Relaxed structures from a DFT study of the reaction MoCl3* → MoCl2* + Cl* (further dissociation; following MoCl5 → MoCl4* + Cl* and then MoCl4* → MoCl3* + Cl*; the grafted Mo is bonded to four Cu of the surface) on bare Cu(111)

They can include metastable forms and reference structures, such as a clean host or a free molecule. Learned potentials proposed many of the starting structures, and made any amorphous part.

A slab (Cl5Cu64Mo, net moment 2.8 μB), relaxed in r2SCAN+rVV10 with the first 32 atoms held:
70
Lattice="10.07 0 0 -5.035 8.7209 0 0 0 22.5" pbc="T T F"
Cu 0 1.454 6
Cu 2.518 1.454 6
Cu 5.035 1.454 6
Cu 7.552 1.454 6
Cu -1.259 3.634 6
Cu 1.259 3.634 6
Cu 3.776 3.634 6
Cu 6.294 3.634 6
Cu -2.518 5.814 6
Cu 0 5.814 6
Cu 2.518 5.814 6
Cu 5.035 5.814 6
Cu -3.776 7.994 6
Cu -1.259 7.994 6
Cu 1.259 7.994 6
Cu 3.776 7.994 6
Cu 1.259 0.727 8.056
Cu 3.776 0.727 8.056
Cu 6.294 0.727 8.056
Cu 8.811 0.727 8.056
Cu 0 2.907 8.056
Cu 2.518 2.907 8.056
Cu 5.035 2.907 8.056
Cu 7.552 2.907 8.056
Cu -1.259 5.087 8.056
Cu 1.259 5.087 8.056
Cu 3.776 5.087 8.056
Cu 6.294 5.087 8.056
Cu -2.518 7.267 8.056
Cu 0 7.267 8.056
Cu 2.518 7.267 8.056
Cu 5.035 7.267 8.056
Cu 3.781 2.143 10.034
Cu 2.51 0.006 10.09
Cu 5.032 0.017 10.115
Cu 7.553 0.009 10.097
Cu 10.06 0.01 10.097
Cu 1.248 2.189 10.142
Cu 8.804 2.189 10.125
Cu -0.002 4.346 10.138
Cu 2.487 4.374 10.067
Cu 5.063 4.38 10.061
Cu 7.552 4.359 10.108
Cu -1.275 6.531 10.102
Cu 1.267 6.538 10.101
Cu 6.288 6.53 10.134
Cu 3.777 6.553 10.131
Cu 6.283 2.179 10.168
Cu 3.793 3.605 11.898
Cu 2.538 1.453 12.134
Cu -1.243 3.654 12.148
Cu 0.013 5.849 12.109
Cu -3.753 8.008 12.101
Cu -1.269 7.998 12.119
Cu 1.231 7.982 12.1
Cu 7.515 1.447 12.159
Cu 0.04 1.464 12.171
Cu 6.25 3.641 12.18
Cu 2.507 5.813 12.169
Cu 5.018 5.823 12.188
Cu -2.515 5.861 12.191
Cu 3.773 7.978 12.156
Cu 5.006 1.442 12.287
Cu 1.284 3.647 12.252
Cl 8.794 0.732 13.995
Cl -2.513 4.365 14.015
Mo 3.503 3.255 14.248
Cl 3.869 5.628 14.446
Cl 1.202 3.599 14.651
Cl 4.924 1.486 14.786

A slab (Cl5Cu64Mo, net moment 3.2 μB), relaxed in r2SCAN+rVV10 with the first 32 atoms held:
70
Lattice="10.07 0 0 -5.035 8.7209 0 0 0 22.5" pbc="T T F"
Cu 0 1.454 6
Cu 2.518 1.454 6
Cu 5.035 1.454 6
Cu 7.552 1.454 6
Cu -1.259 3.634 6
Cu 1.259 3.634 6
Cu 3.776 3.634 6
Cu 6.294 3.634 6
Cu -2.518 5.814 6
Cu 0 5.814 6
Cu 2.518 5.814 6
Cu 5.035 5.814 6
Cu -3.776 7.994 6
Cu -1.259 7.994 6
Cu 1.259 7.994 6
Cu 3.776 7.994 6
Cu 1.259 0.727 8.056
Cu 3.776 0.727 8.056
Cu 6.294 0.727 8.056
Cu 8.811 0.727 8.056
Cu 0 2.907 8.056
Cu 2.518 2.907 8.056
Cu 5.035 2.907 8.056
Cu 7.552 2.907 8.056
Cu -1.259 5.087 8.056
Cu 1.259 5.087 8.056
Cu 3.776 5.087 8.056
Cu 6.294 5.087 8.056
Cu -2.518 7.267 8.056
Cu 0 7.267 8.056
Cu 2.518 7.267 8.056
Cu 5.035 7.267 8.056
Cu 5.037 0.026 10.071
Cu 7.556 0.008 10.093
Cu 1.235 2.177 10.088
Cu 3.784 2.198 10.117
Cu 8.807 2.184 10.119
Cu -0.016 4.355 10.096
Cu 2.529 4.365 10.092
Cu 5.035 4.361 10.12
Cu 7.543 4.363 10.099
Cu -1.275 6.525 10.069
Cu 1.275 6.535 10.102
Cu 3.778 6.557 10.124
Cu -5.023 8.718 10.142
Cu -2.54 8.712 10.071
Cu 6.287 2.179 10.152
Cu 6.288 6.544 10.169
Cu -1.23 7.962 12.026
Cu 2.483 1.476 12.063
Cu 7.507 1.454 12.137
Cu 1.247 3.639 12.085
Cu 6.284 3.636 12.144
Cu -1.218 3.65 12.15
Cu 0.013 5.824 12.095
Cu 1.222 7.986 12.091
Cu 3.761 7.982 12.148
Cu 0.04 1.481 12.197
Cu 3.752 3.597 12.178
Cu -2.484 5.84 12.181
Cu 2.46 5.831 12.172
Cu 5.043 5.84 12.161
Cu 5.007 1.438 12.252
Cu -3.736 8.002 12.278
Cl 8.709 0.737 13.969
Cl 7.576 4.315 13.991
Cl 3.755 5.119 13.99
Mo 3.213 0.359 14.159
Cl 5.168 1.549 14.705
Cl -3.608 7.701 14.778

A slab (Cl5Cu64Mo, net moment 3.4 μB), relaxed in r2SCAN+rVV10 with the first 32 atoms held:
70
Lattice="10.07 0 0 -5.035 8.7209 0 0 0 22.5" pbc="T T F"
Cu 0 1.454 6
Cu 2.518 1.454 6
Cu 5.035 1.454 6
Cu 7.552 1.454 6
Cu -1.259 3.634 6
Cu 1.259 3.634 6
Cu 3.776 3.634 6
Cu 6.294 3.634 6
Cu -2.518 5.814 6
Cu 0 5.814 6
Cu 2.518 5.814 6
Cu 5.035 5.814 6
Cu -3.776 7.994 6
Cu -1.259 7.994 6
Cu 1.259 7.994 6
Cu 3.776 7.994 6
Cu 1.259 0.727 8.056
Cu 3.776 0.727 8.056
Cu 6.294 0.727 8.056
Cu 8.811 0.727 8.056
Cu 0 2.907 8.056
Cu 2.518 2.907 8.056
Cu 5.035 2.907 8.056
Cu 7.552 2.907 8.056
Cu -1.259 5.087 8.056
Cu 1.259 5.087 8.056
Cu 3.776 5.087 8.056
Cu 6.294 5.087 8.056
Cu -2.518 7.267 8.056
Cu 0 7.267 8.056
Cu 2.518 7.267 8.056
Cu 5.035 7.267 8.056
Cu 2.505 0.029 10.068
Cu 10.057 0.006 10.094
Cu 1.26 2.164 10.139
Cu 3.757 2.196 10.118
Cu 6.313 2.189 10.108
Cu 8.804 2.184 10.12
Cu -0.01 4.356 10.097
Cu 2.529 4.368 10.094
Cu 5.036 4.355 10.116
Cu 7.548 4.361 10.104
Cu -1.275 6.522 10.07
Cu 1.272 6.548 10.136
Cu 6.286 6.528 10.126
Cu 3.773 6.556 10.122
Cu 0.014 8.709 10.064
Cu 2.499 8.718 10.136
Cu -1.3 7.97 12.009
Cu 5.049 1.455 12.066
Cu 1.251 3.652 12.085
Cu -0.01 5.818 12.104
Cu -3.758 8.008 12.087
Cu 3.78 7.984 12.147
Cu 7.51 1.45 12.18
Cu 0.037 1.483 12.155
Cu 3.781 3.598 12.172
Cu 6.29 3.614 12.153
Cu -1.226 3.652 12.154
Cu 2.479 5.821 12.168
Cu 5.062 5.849 12.154
Cu -2.512 5.851 12.18
Cu 2.527 1.453 12.262
Cu 1.2 7.983 12.263
Cl 8.879 0.741 13.98
Cl -2.507 4.351 14.006
Cl 3.813 5.117 13.984
Mo 4.305 0.314 14.175
Cl 2.394 1.6 14.705
Cl 1.006 7.517 14.688

A slab (Cl5Cu64Mo, net moment 3.4 μB), relaxed in r2SCAN+rVV10 with the first 32 atoms held:
70
Lattice="10.07 0 0 -5.035 8.7209 0 0 0 22.5" pbc="T T F"
Cu 0 1.454 6
Cu 2.518 1.454 6
Cu 5.035 1.454 6
Cu 7.552 1.454 6
Cu -1.259 3.634 6
Cu 1.259 3.634 6
Cu 3.776 3.634 6
Cu 6.294 3.634 6
Cu -2.518 5.814 6
Cu 0 5.814 6
Cu 2.518 5.814 6
Cu 5.035 5.814 6
Cu -3.776 7.994 6
Cu -1.259 7.994 6
Cu 1.259 7.994 6
Cu 3.776 7.994 6
Cu 1.259 0.727 8.056
Cu 3.776 0.727 8.056
Cu 6.294 0.727 8.056
Cu 8.811 0.727 8.056
Cu 0 2.907 8.056
Cu 2.518 2.907 8.056
Cu 5.035 2.907 8.056
Cu 7.552 2.907 8.056
Cu -1.259 5.087 8.056
Cu 1.259 5.087 8.056
Cu 3.776 5.087 8.056
Cu 6.294 5.087 8.056
Cu -2.518 7.267 8.056
Cu 0 7.267 8.056
Cu 2.518 7.267 8.056
Cu 5.035 7.267 8.056
Cu 1.245 6.55 10.046
Cu 2.517 0.012 10.101
Cu 5.021 0.011 10.093
Cu 7.557 0.009 10.095
Cu 10.061 0.006 10.099
Cu -1.258 2.19 10.108
Cu 3.773 2.175 10.084
Cu 0.008 4.344 10.121
Cu 2.498 4.347 10.064
Cu -2.516 4.357 10.097
Cu 5.054 4.373 10.106
Cu 6.288 6.52 10.137
Cu -1.277 6.552 10.128
Cu 3.795 6.558 10.11
Cu 1.263 2.177 10.18
Cu 6.288 2.182 10.157
Cu 3.784 3.642 12.046
Cu 2.467 5.847 12.026
Cu 7.512 1.448 12.149
Cu -1.224 3.636 12.122
Cu 0.024 5.831 12.1
Cu -3.782 7.982 12.077
Cu 1.242 7.976 12.067
Cu 0.02 1.448 12.166
Cu 2.509 1.459 12.185
Cu 5.038 1.462 12.168
Cu 6.258 3.642 12.189
Cu -2.52 5.831 12.174
Cu -1.26 7.954 12.174
Cu 3.754 7.958 12.179
Cu 1.28 3.651 12.272
Cu 4.999 5.824 12.27
Cl 3.786 0.657 14.029
Cl 8.76 0.767 13.988
Cl -2.405 4.314 13.982
Mo 3.117 4.804 14.175
Cl 1.189 3.536 14.69
Cl 4.93 6.176 14.759

A slab (Cl5Cu64Mo, net moment 3.3 μB), relaxed in r2SCAN+rVV10 with the first 32 atoms held:
70
Lattice="10.07 0 0 -5.035 8.7209 0 0 0 22.5" pbc="T T F"
Cu 0 1.454 6
Cu 2.518 1.454 6
Cu 5.035 1.454 6
Cu 7.552 1.454 6
Cu -1.259 3.634 6
Cu 1.259 3.634 6
Cu 3.776 3.634 6
Cu 6.294 3.634 6
Cu -2.518 5.814 6
Cu 0 5.814 6
Cu 2.518 5.814 6
Cu 5.035 5.814 6
Cu -3.776 7.994 6
Cu -1.259 7.994 6
Cu 1.259 7.994 6
Cu 3.776 7.994 6
Cu 1.259 0.727 8.056
Cu 3.776 0.727 8.056
Cu 6.294 0.727 8.056
Cu 8.811 0.727 8.056
Cu 0 2.907 8.056
Cu 2.518 2.907 8.056
Cu 5.035 2.907 8.056
Cu 7.552 2.907 8.056
Cu -1.259 5.087 8.056
Cu 1.259 5.087 8.056
Cu 3.776 5.087 8.056
Cu 6.294 5.087 8.056
Cu -2.518 7.267 8.056
Cu 0 7.267 8.056
Cu 2.518 7.267 8.056
Cu 5.035 7.267 8.056
Cu 2.505 0.029 10.068
Cu 10.057 0.006 10.094
Cu 1.26 2.164 10.139
Cu 3.757 2.197 10.117
Cu 6.313 2.189 10.108
Cu 8.804 2.184 10.121
Cu -0.01 4.355 10.097
Cu 2.529 4.368 10.094
Cu 5.036 4.355 10.116
Cu 7.548 4.361 10.104
Cu -1.275 6.523 10.07
Cu 1.272 6.548 10.135
Cu 6.286 6.528 10.126
Cu 3.773 6.556 10.122
Cu 0.014 8.709 10.063
Cu 2.499 8.718 10.135
Cu -1.3 7.97 12.011
Cu 5.049 1.456 12.065
Cu 1.251 3.652 12.086
Cu -0.01 5.818 12.104
Cu -3.758 8.008 12.087
Cu 3.779 7.984 12.147
Cu 7.51 1.449 12.181
Cu 0.038 1.483 12.155
Cu 3.781 3.597 12.173
Cu 6.29 3.613 12.154
Cu -1.225 3.652 12.154
Cu 2.478 5.821 12.168
Cu 5.062 5.849 12.154
Cu -2.512 5.851 12.18
Cu 2.527 1.453 12.259
Cu 1.201 7.983 12.26
Cl 8.88 0.74 13.979
Cl -2.507 4.351 14.006
Cl 3.812 5.118 13.984
Mo 4.308 0.321 14.17
Cl 2.396 1.601 14.703
Cl 1.003 7.519 14.689
